Relaxed structures from a DFT study of CHCHCHCCHO adsorbed on Cu(111)

They can include metastable forms and reference structures, such as a clean host or a free molecule. Learned potentials proposed many of the starting structures, and made any amorphous part.

A slab (C5Cu64H4O), relaxed in rev-vdW-DF2 with the first 32 atoms held:
74
Lattice="10.2041 0 0 -5.102 8.837 0 0 0 22.5" pbc="T T F"
Cu 1.276 0.736 6
Cu 3.826 0.736 6
Cu 6.378 0.736 6
Cu 8.929 0.736 6
Cu 0 2.946 6
Cu 2.551 2.946 6
Cu 5.102 2.946 6
Cu 7.653 2.946 6
Cu -1.276 5.155 6
Cu 1.275 5.155 6
Cu 3.826 5.155 6
Cu 6.378 5.155 6
Cu -2.551 7.364 6
Cu 0 7.364 6
Cu 2.551 7.364 6
Cu 5.102 7.364 6
Cu 0 0 8.083
Cu 2.551 0 8.083
Cu 5.102 0 8.083
Cu 7.653 0 8.083
Cu -1.276 2.209 8.083
Cu 1.275 2.209 8.083
Cu 3.826 2.209 8.083
Cu 6.378 2.209 8.083
Cu -2.551 4.418 8.083
Cu 0 4.418 8.083
Cu 2.551 4.418 8.083
Cu 5.102 4.418 8.083
Cu -3.827 6.628 8.083
Cu -1.276 6.628 8.083
Cu 1.276 6.628 8.083
Cu 3.826 6.628 8.083
Cu 5.084 1.479 10.134
Cu 3.801 3.701 10.141
Cu 6.373 3.707 10.132
Cu -2.572 5.909 10.135
Cu 5.08 5.91 10.145
Cu -3.863 8.126 10.137
Cu -1.301 8.109 10.131
Cu 1.252 8.115 10.136
Cu 3.786 8.122 10.136
Cu -0.03 1.526 10.191
Cu 2.525 1.497 10.158
Cu 7.628 1.519 10.18
Cu -1.278 3.693 10.165
Cu 1.259 3.694 10.195
Cu -0.039 5.884 10.191
Cu 2.478 5.896 10.178
Cu 5.118 2.931 12.126
Cu 1.242 0.74 12.196
Cu 3.831 0.712 12.183
Cu 6.365 0.741 12.208
Cu 8.899 0.759 12.211
Cu 2.624 2.916 12.21
Cu -1.388 5.207 12.243
Cu 3.78 5.206 12.161
Cu 6.296 5.225 12.197
Cu -2.593 7.42 12.18
Cu -0.03 7.388 12.193
Cu 2.5 7.378 12.216
Cu 5.043 7.41 12.204
Cu 7.637 2.961 12.311
Cu 0.023 2.97 12.358
Cu 1.176 5.16 12.355
C 7.608 4.448 13.722
H 6.559 4.706 14.027
C 0.543 3.944 14.089
O 2.82 3.146 14.195
C 1.787 3.627 14.733
C -1.827 4.479 14.894
C -0.453 4.239 15.043
H 1.857 3.811 15.826
H -2.355 4.715 15.827
H -0.118 4.257 16.09

A slab (C5Cu64H4O), relaxed in rev-vdW-DF2 with the first 32 atoms held:
74
Lattice="10.2041 0 0 -5.102 8.837 0 0 0 22.5" pbc="T T F"
Cu 1.276 0.736 6
Cu 3.826 0.736 6
Cu 6.378 0.736 6
Cu 8.929 0.736 6
Cu 0 2.946 6
Cu 2.551 2.946 6
Cu 5.102 2.946 6
Cu 7.653 2.946 6
Cu -1.276 5.155 6
Cu 1.275 5.155 6
Cu 3.826 5.155 6
Cu 6.378 5.155 6
Cu -2.551 7.364 6
Cu 0 7.364 6
Cu 2.551 7.364 6
Cu 5.102 7.364 6
Cu 0 0 8.083
Cu 2.551 0 8.083
Cu 5.102 0 8.083
Cu 7.653 0 8.083
Cu -1.276 2.209 8.083
Cu 1.275 2.209 8.083
Cu 3.826 2.209 8.083
Cu 6.378 2.209 8.083
Cu -2.551 4.418 8.083
Cu 0 4.418 8.083
Cu 2.551 4.418 8.083
Cu 5.102 4.418 8.083
Cu -3.827 6.628 8.083
Cu -1.276 6.628 8.083
Cu 1.276 6.628 8.083
Cu 3.826 6.628 8.083
Cu -0.023 1.487 10.136
Cu 2.51 1.495 10.136
Cu 5.065 1.499 10.137
Cu 7.628 1.482 10.131
Cu -1.294 3.688 10.134
Cu -2.577 5.91 10.142
Cu -0.004 5.916 10.132
Cu -1.298 8.12 10.144
Cu 1.255 8.118 10.134
Cu 1.251 3.728 10.181
Cu 3.797 3.735 10.191
Cu 6.351 3.706 10.158
Cu 2.549 5.902 10.165
Cu 5.086 5.903 10.195
Cu -3.9 8.105 10.177
Cu 3.788 8.093 10.191
Cu -1.26 5.14 12.125
Cu 1.225 0.75 12.216
Cu 3.767 0.783 12.203
Cu 6.336 0.793 12.179
Cu 8.899 0.76 12.193
Cu -0.012 2.95 12.208
Cu 5.069 2.95 12.196
Cu 7.658 2.921 12.183
Cu 2.522 2.969 12.212
Cu 6.451 5.125 12.21
Cu -2.597 7.415 12.161
Cu -0.081 7.436 12.195
Cu 2.439 7.417 12.241
Cu 1.261 5.17 12.312
Cu 3.849 5.18 12.359
Cu 5.004 7.37 12.353
C 1.232 6.653 13.72
H 0.181 6.908 14.024
C 4.372 6.157 14.088
O 6.644 5.348 14.197
C 5.615 5.837 14.733
C 2.004 6.705 14.889
C 3.378 6.465 15.039
H 5.685 6.025 15.826
H 1.479 6.956 15.819
H 3.714 6.491 16.086

A slab (C5Cu64H4O), relaxed in rev-vdW-DF2 with the first 32 atoms held:
74
Lattice="10.2041 0 0 -5.102 8.837 0 0 0 22.5" pbc="T T F"
Cu 1.276 0.736 6
Cu 3.826 0.736 6
Cu 6.378 0.736 6
Cu 8.929 0.736 6
Cu 0 2.946 6
Cu 2.551 2.946 6
Cu 5.102 2.946 6
Cu 7.653 2.946 6
Cu -1.276 5.155 6
Cu 1.275 5.155 6
Cu 3.826 5.155 6
Cu 6.378 5.155 6
Cu -2.551 7.364 6
Cu 0 7.364 6
Cu 2.551 7.364 6
Cu 5.102 7.364 6
Cu 0 0 8.083
Cu 2.551 0 8.083
Cu 5.102 0 8.083
Cu 7.653 0 8.083
Cu -1.276 2.209 8.083
Cu 1.275 2.209 8.083
Cu 3.826 2.209 8.083
Cu 6.378 2.209 8.083
Cu -2.551 4.418 8.083
Cu 0 4.418 8.083
Cu 2.551 4.418 8.083
Cu 5.102 4.418 8.083
Cu -3.827 6.628 8.083
Cu -1.276 6.628 8.083
Cu 1.276 6.628 8.083
Cu 3.826 6.628 8.083
Cu 1.246 3.705 10.124
Cu -2.58 5.901 10.13
Cu -0.039 5.899 10.132
Cu 2.521 5.906 10.138
Cu 5.089 5.909 10.132
Cu 1.249 8.115 10.142
Cu 3.808 8.111 10.137
Cu 0 1.492 10.152
Cu 2.548 1.501 10.19
Cu 5.071 1.499 10.151
Cu 7.628 1.499 10.155
Cu -1.318 3.671 10.206
Cu 3.788 3.71 10.151
Cu 6.339 3.685 10.191
Cu -3.846 8.146 10.177
Cu -1.302 8.136 10.17
Cu 6.359 0.703 12.165
Cu 8.924 0.725 12.163
Cu -0.016 2.963 12.229
Cu 4.959 3.017 12.243
Cu 2.485 3.113 12.23
Cu -1.315 5.173 12.203
Cu 1.235 5.232 12.189
Cu 3.802 5.248 12.186
Cu 6.341 5.199 12.192
Cu -0.02 7.336 12.194
Cu -2.572 7.358 12.191
Cu 2.535 7.393 12.206
Cu 5.084 7.392 12.207
Cu 1.275 0.744 12.301
Cu 3.877 0.683 12.281
Cu 7.605 2.961 12.323
C 1.514 2.285 13.71
C 4.788 1.861 13.843
O 7.146 2.341 14.205
H 0.597 2.584 14.258
C 3.706 1.179 14.497
C 2.302 1.421 14.509
C 6.033 1.831 14.555
H 4.012 0.448 15.26
H 1.793 0.925 15.349
H 6.016 1.394 15.576

A slab (C5Cu64H4O), relaxed in rev-vdW-DF2 with the first 32 atoms held:
74
Lattice="10.2041 0 0 -5.102 8.837 0 0 0 22.5" pbc="T T F"
Cu 1.276 0.736 6
Cu 3.826 0.736 6
Cu 6.378 0.736 6
Cu 8.929 0.736 6
Cu 0 2.946 6
Cu 2.551 2.946 6
Cu 5.102 2.946 6
Cu 7.653 2.946 6
Cu -1.276 5.155 6
Cu 1.275 5.155 6
Cu 3.826 5.155 6
Cu 6.378 5.155 6
Cu -2.551 7.364 6
Cu 0 7.364 6
Cu 2.551 7.364 6
Cu 5.102 7.364 6
Cu 0 0 8.083
Cu 2.551 0 8.083
Cu 5.102 0 8.083
Cu 7.653 0 8.083
Cu -1.276 2.209 8.083
Cu 1.275 2.209 8.083
Cu 3.826 2.209 8.083
Cu 6.378 2.209 8.083
Cu -2.551 4.418 8.083
Cu 0 4.418 8.083
Cu 2.551 4.418 8.083
Cu 5.102 4.418 8.083
Cu -3.827 6.628 8.083
Cu -1.276 6.628 8.083
Cu 1.276 6.628 8.083
Cu 3.826 6.628 8.083
Cu -0.031 1.5 10.131
Cu 2.523 1.497 10.134
Cu 5.084 1.497 10.136
Cu 7.626 1.502 10.138
Cu 1.245 3.703 10.143
Cu -0.042 5.894 10.145
Cu 2.524 5.899 10.138
Cu 1.248 8.131 10.146
Cu 3.801 8.111 10.135
Cu -1.339 3.696 10.186
Cu 3.827 3.692 10.178
Cu 6.352 3.713 10.183
Cu -2.59 5.917 10.192
Cu 5.105 5.89 10.174
Cu -3.844 8.113 10.161
Cu -1.315 8.107 10.159
Cu 3.78 0.793 12.148
Cu 6.351 0.712 12.187
Cu 8.924 0.745 12.177
Cu 1.229 0.808 12.181
Cu -0.04 2.974 12.208
Cu 2.511 2.985 12.208
Cu -1.302 5.169 12.228
Cu 1.24 5.173 12.211
Cu 3.787 5.181 12.204
Cu -0.013 7.368 12.169
Cu 2.525 7.367 12.192
Cu 5.045 7.395 12.18
Cu 7.612 2.928 12.316
Cu 5.056 2.96 12.314
Cu 6.369 5.188 12.339
Cu -2.566 7.458 12.254
C 6.344 2.195 13.752
H 6.213 1.108 14.017
C 6.766 5.276 14.257
O -2.685 7.558 14.251
C -3.056 6.515 14.854
C 6.343 2.881 14.965
C 6.575 4.259 15.182
H 6.197 2.288 15.877
H -3.065 6.578 15.963
H 6.644 4.538 16.245
